Relaxed structures from a DFT study of these cases:
- an O vacancy near the interface of amorphous Al2O3 on amorphous InGa3Zn2O8
- an O vacancy with added H near the interface of amorphous Al2O3 on amorphous InGa3Zn2O8

They can include metastable forms and reference structures, such as a clean host or a free molecule. Learned potentials proposed many of the starting structures, and made any amorphous part.

A periodic cell (Al52Ga30HIn10O157Zn20, charge +3), relaxed in r2SCAN:
270
Lattice="11 0 0 0 11 0 0 0 25.3497" pbc="T T T"
Ga 8.371 3.906 0.231
O 7.883 9.4 0.211
O 0.293 9.917 0.292
In 2.523 3.906 0.442
Zn 7.548 0.343 0.715
Zn 3.631 0.676 0.681
O 5.601 7.189 0.657
Ga 9.594 9.111 0.927
Ga 5.551 5.235 0.958
Ga 3.455 7.338 0.999
O 8.958 5.471 1.141
O 5.81 3.207 1.209
O 3.694 5.467 1.168
In 10.993 6.201 1.247
O 1.532 7.731 1.202
O 8.986 2.832 1.624
O 3.005 2.286 1.669
Zn 10.922 2.885 1.684
O 3.3 10.106 1.728
O 0.381 1.009 1.767
Zn 1.453 9.694 1.905
O 8.972 10.568 2.147
O 6.255 0.355 2.189
O 0.802 4.465 2.307
O 9.853 7.807 2.316
Ga 6.015 2.101 2.621
Zn 8.296 6.42 2.732
O 6.007 5.508 2.796
O 3.947 7.815 2.772
Ga 10.291 0.399 3.131
O 7.242 8.007 3.07
Zn 8.653 3.708 3.26
Ga 5.624 7.275 3.347
Ga 2.791 1.999 3.44
Ga 3.863 9.872 3.443
In 7.273 10.012 3.464
O 0.35 9.832 3.582
O 7.251 2.479 3.944
O 4.613 2.551 3.853
Zn 4.73 4.586 3.869
O 0.888 6.704 3.869
Ga 10.67 8.08 3.96
O 2.865 0.342 4.143
Ga 1.229 4.802 4.067
Zn 2.743 7.126 4.238
O 9.983 1.831 4.292
O 8.698 5.267 4.298
O 5.408 9.773 4.428
O 1.724 2.931 4.576
O 3.07 5.215 4.668
O 2.92 8.88 4.998
O 8.572 10.682 4.986
Zn 1.575 10.31 5.072
Ga 8.274 1.534 5.189
O 5.189 7.202 5.169
Ga 5.413 2.464 5.554
O 5.834 4.263 5.631
O 10.05 8.045 5.667
Zn 10.668 2.886 5.84
O 0.474 4.674 5.816
Ga 4.564 8.807 5.944
O 6.609 1.202 6.143
In 7.756 4.994 6.168
Zn 4.74 5.858 6.403
O 8.718 2.874 6.495
In 2.395 3.858 6.498
Zn 10.691 6.306 6.554
O 3.955 2.363 6.722
In 9.073 9.588 6.722
O 0.596 10.313 6.69
O 4.437 10.409 6.986
O 7.045 9.181 7.244
Ga 6.216 10.799 7.283
O 1.284 7.005 7.445
Zn 1.682 0.638 7.511
O 0.898 2.419 7.454
O 9.12 5.763 7.477
O 3.595 5.043 7.738
O 6.271 5.972 7.667
O 4.173 7.976 7.732
Ga 0.818 8.713 7.694
O 8.875 0.274 8.146
Ga 4.379 1.84 8.429
In 7.953 2.186 8.418
O 10.101 8.841 8.472
Ga 3.796 9.686 8.647
O 6.058 1.078 8.692
Zn 2.8 6.652 8.682
In 6.125 7.796 8.743
O 3.047 0.688 8.894
Ga 5.374 4.784 8.899
O 1.996 9.378 8.901
O 7.054 3.939 9.113
Ga 0.286 2.644 9.206
Zn 8.715 5.042 9.177
O 4.448 3.232 9.617
O 9.571 3.175 9.562
O 5.337 9.583 9.684
O 1.492 3.912 9.844
O 4.725 6.224 9.939
Ga 9.45 7.907 9.886
Ga 9.502 10.927 9.868
O 0.113 0.925 10.03
O 7.693 7.484 10.037
Zn 1.703 10.871 10.214
O 9.858 6.191 10.44
Zn 6.197 0.133 10.491
O 1.918 6.818 10.603
O 8.092 0.913 10.681
Ga 3.021 3.322 10.729
O 9.798 9.448 11.03
In 0.561 5.318 11.171
O 2.753 9.76 11.326
O 2.425 1.786 11.548
Zn 7.881 6.298 11.643
In 8.996 2.561 11.658
Ga 4.402 6.257 11.736
Ga 2.045 8.196 11.823
O 5.237 0.742 12.077
O 10.933 3.425 12.141
O 3.615 4.519 12.062
O 8.185 4.46 12.159
O 6.06 6.803 12.337
Zn 3.447 0.185 12.375
Ga 0.91 1.619 12.665
O 3.443 7.439 12.836
Ga 9.821 9.092 12.878
O 10.111 1.138 13.03
O 8.446 7.852 13.002
O 0.547 8.301 13.049
O 0.57 5.636 13.311
Ga 6.666 8.189 13.377
O 1.762 0.111 13.473
Ga 6.306 0.988 13.499
O 7.511 2.342 13.59
Zn 3.259 3.728 13.686
Al 8.009 4.061 13.842
O 6.821 10.132 13.813
Al 0.166 4.048 13.906
O 1.486 2.81 14.008
Al 0.6 7.049 14.331
O 9.571 3.813 14.629
Al 3.72 7.524 14.602
O 9.665 9.945 14.572
O 7.494 5.567 14.664
Ga 9.74 0.856 14.821
O 5.083 1.631 14.887
O 4.148 5.736 14.942
O 5.696 7.647 14.916
H 4.274 1.091 15.001
O 3.426 9.337 15.009
Al 2.042 10.52 15.073
O 2.078 6.931 15.249
Al 5.854 5.816 15.431
O 10.235 7.294 15.442
Al 7.406 10.004 15.48
O 3.245 3.538 15.616
O 0.845 4.359 15.797
Al 8.576 6.595 15.828
Al 1.575 2.56 15.869
Al 2.544 5.278 15.868
O 8.238 0.465 15.962
O 2.49 1.01 15.956
O 10.751 1.916 16.017
O 0.783 9.719 16.046
O 8.135 8.448 16.079
Al 10.108 8.981 16.112
Al 4.769 2.867 16.225
O 5.921 4.169 16.307
Al 9.892 3.6 16.44
O 5.919 9.798 16.431
Al 4.215 9.487 16.602
O 9.054 5.207 16.871
O 6.845 6.388 16.945
O 8.177 2.9 17.019
Al 6.3 8.104 16.974
O 4.387 7.794 17.155
Al 7.395 4.476 17.329
Al 8.042 1.249 17.572
O 2.731 5.417 17.602
O 3.077 10.273 17.579
O 4.482 2.022 17.682
O 1.727 2.642 17.762
Al 1.359 9.691 17.768
Al 2.86 1.083 17.944
O 10.321 9.142 18.045
O 10.467 3.52 18.196
Al 3.093 7.074 18.193
O 1.6 8.02 18.206
O 6.65 0.566 18.374
Al 1.386 4.406 18.395
O 1.082 0.274 18.54
O 9.518 0.855 18.473
Al 0.073 1.847 18.514
O 0.276 5.776 18.517
O 6.931 8.46 18.574
Al 9.629 5.102 18.941
O 7.618 4.902 19.041
Al 10.955 7.465 18.951
O 9.185 6.92 19.066
Al 5.307 1.55 19.243
Al 7.454 6.852 19.155
Al 9.615 10.292 19.337
O 4.788 9.371 19.642
Al 6.489 10.002 19.567
O 3.553 0.972 19.664
O 3.611 6.814 19.822
O 6.151 2.914 20.131
O 2.013 4.3 20.099
O 0.627 1.941 20.218
O 6.08 6.446 20.18
O 8.146 10.149 20.227
Al 1.134 0.197 20.478
Al 6.23 4.689 20.592
O 2.229 9.78 20.568
O 5.837 0.469 20.667
O 9.921 4.753 20.656
O 0.365 7.51 20.661
Al 5.016 7.866 20.664
O 10.612 10.334 20.746
Al 3.904 10.5 20.701
Al 3.08 5.527 20.886
Al 1.422 3.059 21.267
O 4.489 4.575 21.389
O 6.431 8.74 21.425
Al 6.729 1.813 21.525
Al 0.186 5.856 21.571
Al 1.865 8.2 21.562
O 3.722 8.274 21.901
Al 7.791 9.66 21.911
O 8.407 2.378 21.965
O 7.324 4.891 22.038
O 1.94 6.288 21.979
Al 9.015 4.237 22.143
O 1.133 0.455 22.262
O 2.792 2.478 22.267
O 0.505 4.013 22.396
O 4.029 10.973 22.494
Al 10.767 10.222 22.599
Al 4.245 3.392 22.689
O 9.249 9.089 22.721
O 7.247 0.168 22.848
O 9.888 6.058 22.764
O 5.746 2.476 22.853
O 0.951 8.874 23.043
Al 2.596 0.852 23.066
O 5.126 6.431 23.304
Al 6.687 5.784 23.446
Al 8.612 1.457 23.496
Al 4.31 7.928 23.505
Al 5.501 10.846 23.524
Al 9.356 7.499 23.557
O 10.082 0.515 23.879
O 9.351 3.749 23.944
O 7.678 7.147 24.018
Al 0.115 3.984 24.088
O 5.518 9.161 24.082
O 4.129 3.504 24.44
O 2.982 8.03 24.645
O 2.18 0.555 24.71
Al 5.787 2.62 24.783
O 6.706 4.602 24.823
Al 1.153 8.411 24.794
O 5.215 0.88 24.916
O 7.612 1.954 24.884
O 0.989 5.194 24.998
O 10.37 7.723 24.99
O 0.599 2.615 25.09
Al 6.678 8.221 25.06
Al 0.479 0.77 25.25

A periodic cell (Al52Ga30HIn10O157Zn20, net moment 1 μB), relaxed in r2SCAN:
270
Lattice="11 0 0 0 11 0 0 0 25.3497" pbc="T T T"
O 7.871 9.39 0.193
Ga 8.338 3.927 0.268
O 0.293 9.919 0.264
In 2.513 3.907 0.443
Zn 7.55 0.333 0.654
Zn 3.62 0.673 0.683
O 5.587 7.194 0.666
Ga 9.588 9.108 0.914
Ga 5.535 5.245 0.955
Ga 3.448 7.357 0.988
O 3.679 5.48 1.141
O 8.962 5.494 1.102
O 5.804 3.212 1.191
O 1.524 7.744 1.18
In 0.003 6.206 1.252
O 9.002 2.844 1.61
O 3.008 2.285 1.666
Zn 10.94 2.87 1.711
O 3.297 10.083 1.701
O 0.371 0.991 1.768
Zn 1.439 9.715 1.904
O 6.27 0.363 2.142
O 8.989 10.572 2.101
O 0.825 4.465 2.289
O 9.863 7.807 2.303
Ga 6.034 2.102 2.606
Zn 8.299 6.403 2.738
O 6.006 5.522 2.783
O 3.94 7.812 2.769
O 7.25 8.009 3.034
Ga 10.276 0.38 3.164
Zn 8.728 3.647 3.312
Ga 5.629 7.295 3.348
Ga 2.823 2.004 3.449
Ga 3.852 9.85 3.43
In 7.286 10.025 3.431
O 0.373 9.833 3.594
O 0.929 6.713 3.824
O 4.644 2.54 3.853
O 7.277 2.454 3.922
Zn 4.771 4.582 3.895
Ga 10.695 8.074 3.947
O 2.859 0.329 4.106
Ga 1.269 4.806 4.059
O 9.994 1.892 4.256
O 8.719 5.256 4.278
Zn 2.773 7.136 4.287
O 5.424 9.751 4.37
O 1.754 2.949 4.561
O 3.101 5.225 4.658
O 8.672 10.691 4.886
O 2.957 8.898 5.018
Zn 1.609 10.331 5.128
Ga 8.295 1.525 5.202
O 5.198 7.212 5.17
Ga 5.463 2.45 5.565
O 5.882 4.261 5.607
O 10.023 7.996 5.624
O 0.505 4.704 5.796
Zn 10.681 2.918 5.867
Ga 4.627 8.84 5.96
O 6.636 1.139 6.093
In 7.795 5.007 6.18
Zn 4.788 5.852 6.411
O 8.728 2.885 6.482
In 2.426 3.862 6.524
Zn 10.734 6.325 6.569
O 4.022 2.419 6.734
In 9.098 9.567 6.668
O 0.564 10.281 6.697
O 4.518 10.434 6.977
O 7.061 9.151 7.187
O 0.935 2.473 7.434
Ga 6.298 10.809 7.369
O 9.165 5.77 7.477
O 1.301 7.035 7.493
Zn 1.502 0.611 7.717
O 3.63 5.08 7.747
O 6.303 5.986 7.661
O 4.201 8.024 7.764
Ga 0.837 8.736 7.785
O 8.82 0.253 8.037
Ga 4.409 1.902 8.452
In 8.006 2.211 8.456
O 10.087 8.879 8.496
O 6.096 1.149 8.695
Zn 2.872 6.693 8.695
Ga 3.838 9.764 8.65
In 6.158 7.812 8.762
O 3.109 0.711 8.885
Ga 5.429 4.812 8.945
O 2.025 9.462 8.938
O 7.107 3.979 9.137
Ga 0.363 2.725 9.215
Zn 8.768 5.08 9.201
O 9.633 3.205 9.512
O 5.444 9.677 9.634
O 0.227 0.859 9.699
O 4.482 3.275 9.669
Ga 9.578 10.888 9.732
O 1.616 3.944 9.841
Ga 9.454 7.901 9.917
O 4.817 6.275 9.972
O 7.721 7.366 10.034
Zn 1.857 -0.001 10.337
O 9.963 6.206 10.419
Zn 6.296 0.196 10.547
O 8.197 0.951 10.546
O 2.07 6.902 10.619
Ga 3.088 3.349 10.852
O 9.775 9.456 11
In 0.706 5.405 11.141
O 2.946 9.811 11.345
O 2.454 1.75 11.539
In 9.101 2.54 11.629
Zn 7.915 6.191 11.673
Ga 4.464 6.279 11.78
Ga 2.192 8.268 11.869
O 10.93 3.549 11.96
O 5.346 0.987 12.072
O 3.607 4.595 12.135
O 8.138 4.353 12.212
Zn 3.665 0.187 12.467
O 6.129 6.695 12.455
O 10.334 1.097 12.832
Ga 1.107 1.552 12.82
Ga 9.834 9.073 12.827
O 3.53 7.464 12.931
O 8.595 7.686 12.993
O 0.631 8.324 12.993
O 0.638 5.623 13.327
O 2.01 0.096 13.547
Ga 6.235 1.698 13.476
Ga 6.816 8.066 13.477
O 8.066 2.013 13.645
O 6.748 9.871 13.631
Al 0.006 4.039 13.657
O 6.008 3.467 13.926
Zn 4.189 4.035 13.882
Al 7.794 4.006 13.908
O 1.261 2.874 14.082
Al 0.649 7.076 14.263
O 9.744 10.021 14.414
Ga 9.507 0.948 14.571
O 9.53 3.987 14.612
Al 3.762 7.514 14.732
H 5.69 0.948 14.845
O 7.469 5.529 14.894
O 4.197 5.726 15.008
O 5.8 7.63 15.078
O 3.418 9.29 15.092
Al 2.069 10.493 15.168
Al 6.724 10.606 15.175
O 2.075 6.877 15.257
O 10.33 7.275 15.388
O 3.165 3.54 15.584
Al 5.861 5.888 15.678
Al 1.454 2.522 15.843
Al 2.38 5.207 15.763
Al 8.728 6.532 15.815
O 8.121 0.366 15.909
O 10.576 1.911 15.935
Al 10.01 9.02 15.925
O 0.73 9.671 16.042
O 2.344 0.989 16.06
O 8.3 8.327 16.058
O 0.799 4.333 16.167
Al 9.866 3.591 16.396
O 5.812 9.829 16.442
Al 4.152 9.356 16.719
O 5.698 4.415 16.79
Al 6.664 8.271 16.773
O 8.087 2.903 16.906
O 9.071 5.189 16.963
Al 4.136 3.722 17.056
O 4.208 7.643 17.056
O 6.907 6.49 17.163
Al 7.384 4.462 17.39
Al 7.981 1.235 17.463
O 2.895 5.166 17.552
O 2.991 10.211 17.614
O 4.3 2.211 17.831
O 1.62 2.558 17.796
Al 1.237 9.615 17.776
Al 2.753 1.036 17.933
O 10.33 9.122 18.137
O 10.371 3.464 18.234
Al 3.026 6.964 18.154
O 1.552 7.928 18.187
O 6.546 0.646 18.312
Al 1.194 4.306 18.253
O 9.412 0.82 18.454
Al 10.978 1.79 18.533
O 0.253 5.759 18.538
O 6.971 8.609 18.486
O 0.993 0.217 18.565
Al 9.57 5.091 18.942
Al 7.38 6.901 18.965
Al 10.884 7.454 18.95
O 7.636 4.802 19.103
O 9.125 6.901 19.081
Al 5.217 1.595 19.269
Al 9.543 10.263 19.347
Al 6.45 10.103 19.425
O 4.805 9.335 19.634
O 3.465 0.904 19.669
O 3.567 6.763 19.778
O 1.965 4.256 20.013
O 6.061 6.439 20.059
O 0.552 1.9 20.238
O 6.107 2.895 20.181
O 8.052 10.158 20.239
Al 1.091 0.156 20.468
Al 6.265 4.691 20.535
O 5.763 0.456 20.617
Al 5.022 7.829 20.643
O 2.182 9.725 20.561
O 9.914 4.757 20.66
O 0.302 7.493 20.674
Al 3.869 10.447 20.682
Al 3.024 5.477 20.823
O 10.537 10.343 20.769
Al 1.401 3.042 21.213
O 4.463 4.588 21.357
Al 1.825 8.167 21.543
Al 6.707 1.728 21.569
Al 0.153 5.841 21.557
O 6.39 8.586 21.556
O 8.383 2.398 21.946
O 1.907 6.251 21.94
O 3.693 8.227 21.868
Al 7.695 9.635 21.91
O 7.301 4.921 22.027
Al 8.977 4.255 22.102
O 2.781 2.468 22.228
O 1.117 0.417 22.257
O 0.509 3.985 22.382
O 3.991 10.935 22.48
Al 10.714 10.221 22.598
Al 4.229 3.405 22.66
O 9.191 9.095 22.73
O 7.107 0.15 22.775
O 9.866 6.005 22.803
O 5.725 2.493 22.854
Al 2.578 0.849 23.041
O 0.906 8.851 23.027
O 5.08 6.395 23.35
Al 6.658 5.795 23.437
Al 9.329 7.494 23.549
Al 4.293 7.915 23.476
Al 5.458 10.82 23.518
Al 8.779 1.751 23.564
O 10.085 0.575 23.893
O 9.35 3.623 23.921
O 7.656 7.139 24.026
Al 0.126 3.983 24.07
O 5.466 9.15 24.116
O 4.101 3.505 24.419
O 2.96 8.023 24.616
O 2.177 0.576 24.695
Al 5.76 2.611 24.76
O 6.71 4.613 24.813
Al 1.137 8.411 24.778
O 5.185 0.879 24.898
O 7.591 1.967 24.872
O 0.973 5.203 24.98
O 10.353 7.725 24.977
O 0.603 2.627 25.096
Al 6.656 8.219 25.059
Al 0.482 0.773 25.254

A periodic cell (Al52Ga30HIn10O157Zn20, net moment 1 μB), relaxed in r2SCAN:
270
Lattice="11 0 0 0 11 0 0 0 25.3497" pbc="T T T"
Ga 8.36 3.915 0.228
O 7.873 9.392 0.205
O 0.282 9.913 0.274
In 2.509 3.9 0.44
Zn 7.58 0.353 0.726
Zn 3.613 0.667 0.68
O 5.594 7.187 0.69
Ga 9.584 9.099 0.924
Ga 5.534 5.233 0.964
Ga 3.433 7.342 1.006
O 8.949 5.472 1.142
O 5.786 3.196 1.201
O 3.677 5.469 1.151
O 1.511 7.734 1.197
In 10.986 6.194 1.266
O 8.97 2.821 1.6
O 2.99 2.278 1.663
Zn 10.912 2.863 1.694
O 3.293 10.08 1.705
O 0.356 0.984 1.764
Zn 1.434 9.716 1.903
O 8.974 10.564 2.127
O 6.259 0.353 2.17
O 0.797 4.447 2.306
O 9.847 7.803 2.314
Ga 6.017 2.096 2.619
O 5.991 5.505 2.799
Zn 8.286 6.397 2.754
O 3.926 7.804 2.781
O 7.238 7.999 3.066
Ga 10.271 0.384 3.164
Zn 8.697 3.652 3.286
Ga 2.802 1.999 3.445
Ga 5.614 7.278 3.352
Ga 3.846 9.841 3.432
In 7.272 10.011 3.466
O 0.357 9.828 3.589
O 0.905 6.698 3.839
O 4.621 2.534 3.858
O 7.258 2.456 3.936
Zn 4.748 4.575 3.907
Ga 10.681 8.069 3.955
O 2.855 0.324 4.104
Ga 1.242 4.788 4.071
O 9.973 1.878 4.264
O 8.7 5.238 4.292
Zn 2.75 7.122 4.299
O 5.405 9.746 4.393
O 1.735 2.929 4.573
O 3.074 5.21 4.67
O 8.645 10.685 4.926
O 2.936 8.889 5.019
Zn 1.59 10.323 5.101
Ga 8.273 1.522 5.211
O 5.17 7.197 5.173
Ga 5.429 2.437 5.572
O 5.851 4.244 5.629
O 10.022 8.008 5.639
O 0.482 4.68 5.811
Zn 10.663 2.892 5.869
Ga 4.598 8.823 5.966
O 6.608 1.135 6.106
In 7.776 4.978 6.188
Zn 4.763 5.848 6.425
O 8.714 2.858 6.511
In 2.401 3.856 6.534
Zn 10.717 6.317 6.57
O 3.981 2.383 6.74
In 9.087 9.569 6.701
O 0.58 10.301 6.692
O 4.488 10.417 6.994
O 7.047 9.146 7.192
O 0.908 2.427 7.441
O 1.317 7.03 7.432
Ga 6.271 10.794 7.366
O 9.152 5.748 7.476
Zn 1.622 0.614 7.613
O 6.293 5.972 7.663
Ga 0.846 8.728 7.737
O 3.609 5.062 7.758
O 4.192 7.997 7.762
O 8.82 0.233 8.111
Ga 4.409 1.87 8.453
In 7.987 2.186 8.492
O 10.115 8.848 8.473
O 6.086 1.112 8.715
Zn 2.831 6.673 8.703
Ga 3.83 9.726 8.671
In 6.15 7.798 8.757
O 3.093 0.697 8.899
Ga 5.418 4.8 8.942
O 2.019 9.432 8.921
O 7.096 3.967 9.142
Ga 0.321 2.657 9.213
Zn 8.782 5.04 9.195
O 9.613 3.184 9.576
O 5.424 9.64 9.65
O 4.475 3.256 9.652
O 1.538 3.918 9.824
Ga 9.531 10.894 9.824
O 0.159 0.869 9.873
Ga 9.496 7.891 9.893
O 4.808 6.253 9.977
O 7.738 7.443 10.017
Zn 1.795 10.939 10.304
O 9.969 6.184 10.385
Zn 6.267 0.147 10.587
O 8.155 0.949 10.624
O 2.002 6.865 10.595
Ga 3.038 3.325 10.769
O 9.774 9.425 11.03
In 0.665 5.343 11.183
O 2.882 9.778 11.34
O 2.418 1.747 11.506
Zn 7.912 6.257 11.583
In 9.062 2.558 11.695
Ga 4.447 6.229 11.785
Ga 2.152 8.219 11.849
O 5.27 0.876 12.088
O 10.994 3.457 12.14
O 8.229 4.473 12.141
O 3.514 4.578 12.065
O 6.124 6.632 12.43
Zn 3.536 0.19 12.457
Ga 0.998 1.646 12.736
O 3.517 7.436 12.895
Ga 9.819 8.994 12.858
O 10.201 1.159 13.004
O 8.624 7.578 13.031
O 0.623 8.305 13.009
O 0.665 5.651 13.312
O 1.847 0.125 13.502
Ga 6.06 1.598 13.538
Ga 6.824 7.971 13.474
O 7.694 2.383 13.558
O 6.918 9.769 13.579
Zn 3.458 3.761 13.781
Al 8.041 4.125 13.831
Al 0.208 4.079 13.894
O 1.538 2.866 14.043
Al 0.663 7.077 14.302
O 4.99 2.787 14.419
O 9.783 9.915 14.473
O 9.603 3.95 14.613
Al 3.753 7.494 14.688
Ga 9.758 0.795 14.761
O 7.448 5.497 14.812
H 5.9 0.697 14.876
O 4.14 5.691 15.005
O 5.756 7.567 15.044
O 3.422 9.319 15.029
Al 2.053 10.517 15.112
Al 6.942 10.445 15.152
O 2.09 6.932 15.281
O 10.329 7.258 15.431
Al 5.811 5.793 15.63
O 3.076 3.605 15.832
Al 8.699 6.537 15.782
O 8.264 0.366 15.897
Al 1.535 2.581 15.9
O 0.739 4.368 15.876
Al 2.479 5.291 15.933
O 2.379 1.008 16.022
O 10.701 1.926 15.972
O 8.229 8.3 16.048
Al 10.02 8.966 16.04
O 0.745 9.711 16.05
Al 4.678 2.988 16.168
Al 9.927 3.636 16.415
O 5.873 9.803 16.384
O 5.813 4.244 16.609
Al 4.183 9.42 16.637
Al 6.55 8.184 16.782
O 8.17 2.888 16.932
O 9.055 5.204 16.926
O 6.833 6.411 17.137
O 4.262 7.737 17.111
Al 7.404 4.442 17.37
Al 8.078 1.229 17.465
O 4.496 1.929 17.533
O 3.037 10.238 17.59
O 2.633 5.444 17.67
O 1.664 2.621 17.823
Al 1.29 9.68 17.759
Al 2.837 1.066 17.877
O 10.273 9.138 18.06
O 10.421 3.506 18.224
Al 3.026 7.09 18.207
O 6.67 0.596 18.301
O 1.53 8.026 18.254
Al 1.315 4.399 18.412
O 9.488 0.845 18.47
Al 0.051 1.841 18.537
O 6.942 8.56 18.474
O 1.039 0.25 18.572
O 0.216 5.774 18.587
Al 9.572 5.1 18.977
Al 7.37 6.87 18.958
Al 10.88 7.475 18.965
Al 5.296 1.582 19.143
O 7.635 4.828 19.085
O 9.113 6.918 19.095
Al 9.57 10.274 19.331
Al 6.495 10.076 19.409
O 3.568 0.995 19.597
O 4.836 9.382 19.666
O 3.571 6.85 19.838
O 6.093 2.939 20.087
O 1.984 4.294 20.113
O 6.06 6.466 20.083
O 8.088 10.108 20.227
O 0.585 1.926 20.254
Al 1.096 0.179 20.477
Al 6.245 4.726 20.527
O 5.838 0.497 20.595
O 2.242 9.802 20.581
O 9.905 4.735 20.688
O 0.325 7.527 20.68
Al 5.019 7.869 20.671
Al 3.919 10.544 20.657
O 10.565 10.329 20.752
Al 3.053 5.535 20.87
Al 1.4 3.056 21.271
O 4.477 4.604 21.378
Al 6.677 1.849 21.469
Al 0.16 5.863 21.568
Al 1.857 8.198 21.551
O 6.385 8.613 21.595
O 3.701 8.252 21.912
Al 7.733 9.602 21.898
O 8.356 2.37 21.962
O 7.288 4.904 22.026
O 1.912 6.287 21.973
O 2.786 2.462 22.248
Al 8.975 4.244 22.152
O 1.11 0.432 22.27
O 0.513 4.01 22.417
O 4.034 10.978 22.465
Al 10.734 10.202 22.595
Al 4.227 3.407 22.665
O 9.214 9.076 22.717
O 7.208 0.124 22.842
O 5.724 2.485 22.828
O 9.869 6.063 22.77
Al 2.586 0.838 23.049
O 0.931 8.865 23.04
Al 6.659 5.783 23.446
O 5.085 6.402 23.373
Al 8.541 1.389 23.461
Al 4.295 7.92 23.508
Al 5.481 10.823 23.526
Al 9.326 7.495 23.562
O 10.041 0.499 23.865
O 9.326 3.782 23.941
O 7.655 7.131 24.043
Al 0.09 3.983 24.093
O 5.468 9.16 24.142
O 4.106 3.504 24.421
O 2.96 8.02 24.644
O 2.165 0.561 24.698
Al 5.764 2.617 24.768
O 6.691 4.591 24.82
Al 1.135 8.402 24.789
O 5.174 0.888 24.889
O 7.586 1.935 24.861
O 0.97 5.185 25.008
O 10.352 7.718 24.988
O 0.563 2.604 25.088
Al 6.657 8.216 25.078
Al 0.456 0.762 25.24
